Relaxed crystal structures

Sc3AsTe2 (C2/m), relaxed in PBEsol:
{"group": "C2/m", "cell": {"a": 6.931, "b": 11.981, "c": 7.007, "beta": 109.24}, "sites": [["Sc", "4i", 0.2857, 0, 0.7837], ["Sc", "8j", 0.2457, 0.3221, 0.7758], ["As", "4g", 0, 0.3313, 0], ["Te", "2a", 0, 0, 0], ["Te", "2d", 0, 0.5, 0.5], ["Te", "4h", 0, 0.1583, 0.5]]}

Sc3AgGa2 (P-3m1), relaxed in r2SCAN:
{"group": "P-3m1", "cell": {"a": 4.766, "c": 11.696}, "sites": [["Sc", "2c", 0, 0, 0.2463], ["Sc", "2d", "1/3", "2/3", 0.0783], ["Sc", "2d", "1/3", "2/3", 0.581], ["Ag", "2d", "1/3", "2/3", 0.3242], ["Ga", "1a", 0, 0, 0], ["Ga", "1b", 0, 0, 0.5], ["Ga", "2d", "1/3", "2/3", 0.8248]]}

TbScAgGa3 (P3m1), relaxed in r2SCAN:
{"group": "P3m1", "cell": {"a": 4.389, "c": 7.053}, "sites": [["Tb", "1a", 0, 0, 0], ["Sc", "1a", 0, 0, 0.4802], ["Ag", "1b", "1/3", "2/3", 0.2968], ["Ga", "1b", "1/3", "2/3", 0.6891], ["Ga", "1c", "2/3", "1/3", 0.2264], ["Ga", "1c", "2/3", "1/3", 0.7809]]}

ScTcSn4 (I4/mcm), relaxed in r2SCAN:
{"group": "I4/mcm", "cell": {"a": 6.813, "c": 11.483}, "sites": [["Sc", "4c", 0, 0, 0], ["Tc", "4a", 0, 0, 0.25], ["Sn", "16l", 0.1543, 0.6543, 0.1412]]}
